Relaxed structures: Ag(001) on BaO-ended BaTiO3(001) (cubic perovskite structure)

The metal film is strained to fit the substrate, and the learned potential PET-MAD placed it. DFT then relaxed the substrate's upper half and the film's two nearest planes, with the rest of the film rigid.

The substrate's slab alone (15 Ba, 45 O and 15 Ti atoms), relaxed in r2SCAN+rVV10:
75
Lattice="3.9824 7.9648 0 -7.9648 3.9824 0 0 0 30.6761" pbc="T T F"
O -0.102 1.928 5.5
O -6.037 3.88 5.5
O -2.054 3.88 5.5
O 1.928 3.88 5.5
O -4.084 5.91 5.5
O -0.102 5.91 5.5
O -2.054 7.863 5.5
O 1.928 7.863 5.5
O -4.084 9.892 5.5
O -0.102 9.892 5.5
Ti -1.915 2.065 5.63
Ti -5.898 6.048 5.63
Ti -1.915 6.048 5.63
Ti 2.067 6.048 5.63
Ti -1.915 10.03 5.63
Ba -7.955 3.991 7.445
Ba -3.973 3.991 7.445
Ba 0.009 3.991 7.445
Ba -3.973 7.974 7.445
Ba 0.009 7.974 7.445
O -2.004 1.978 7.501
O -5.986 5.961 7.501
O -2.004 5.961 7.501
O 1.979 5.961 7.501
O -2.004 9.943 7.501
O -3.982 1.991 9.521
Ti -1.991 1.991 9.521
O 0 1.991 9.521
O -5.974 3.982 9.521
O -1.991 3.982 9.521
O 1.991 3.982 9.521
Ti -5.974 5.974 9.521
O -3.982 5.974 9.521
Ti -1.991 5.974 9.521
O 0 5.974 9.521
Ti 1.991 5.974 9.521
O -1.991 7.965 9.521
O 1.991 7.965 9.521
O -3.982 9.956 9.521
Ti -1.991 9.956 9.521
O -1.996 1.994 11.474
Ba -3.978 3.977 11.461
Ba 0.004 3.977 11.461
O -5.978 5.977 11.474
O -1.996 5.977 11.474
O 1.986 5.977 11.474
Ba -3.978 7.959 11.461
Ba 0.004 7.959 11.461
O -1.996 9.959 11.474
Ba -3.978 11.941 11.461
Ti -1.962 1.958 13.539
O -0.019 1.999 13.515
O -5.983 4 13.516
O -2.001 4 13.516
O 1.982 4 13.516
Ti -5.945 5.94 13.539
Ti -1.962 5.94 13.539
Ti 2.02 5.94 13.539
O -4.001 5.981 13.515
O -0.019 5.981 13.515
O -2.001 7.982 13.516
O 1.982 7.982 13.516
Ti -1.962 9.923 13.539
O -4.001 9.963 13.515
O -0.019 9.963 13.515
O -2.002 2.001 15.428
Ba -3.971 3.967 15.395
Ba 0.012 3.967 15.395
O -5.985 5.983 15.428
O -2.002 5.983 15.428
O 1.98 5.983 15.428
Ba -3.971 7.949 15.395
Ba 0.012 7.949 15.395
O -2.002 9.965 15.428
Ba -3.971 11.932 15.395

The strained film alone (40 Ag atoms), relaxed in r2SCAN+rVV10:
40
Lattice="3.9824 7.9648 0 -7.9648 3.9824 0 0 0 30.6761" pbc="T T F"
Ag 1.087 2.877 17.516
Ag -1.7 3.275 17.516
Ag -4.488 3.673 17.516
Ag -7.276 4.072 17.516
Ag 1.486 5.665 17.516
Ag -1.302 6.063 17.516
Ag -4.09 6.461 17.516
Ag 1.884 8.452 17.516
Ag -0.904 8.851 17.516
Ag -3.692 9.249 17.516
Ag -0.505 1.681 19.618
Ag -3.293 2.08 19.618
Ag -0.107 4.469 19.618
Ag -2.894 4.867 19.618
Ag -5.682 5.266 19.618
Ag 3.079 6.859 19.618
Ag 0.292 7.257 19.618
Ag -2.496 7.655 19.618
Ag -5.284 8.053 19.618
Ag -2.098 10.443 19.618
Ag 1.089 2.877 21.768
Ag -1.699 3.275 21.768
Ag -4.486 3.673 21.768
Ag -7.274 4.071 21.768
Ag 1.487 5.664 21.768
Ag -1.3 6.063 21.768
Ag -4.088 6.461 21.768
Ag 1.886 8.452 21.768
Ag -0.902 8.85 21.768
Ag -3.69 9.248 21.768
Ag -0.504 1.682 23.806
Ag -3.291 2.08 23.806
Ag -0.106 4.47 23.806
Ag -2.893 4.868 23.806
Ag -5.681 5.266 23.806
Ag 3.08 6.859 23.806
Ag 0.293 7.257 23.806
Ag -2.495 7.655 23.806
Ag -5.283 8.054 23.806
Ag -2.097 10.443 23.806
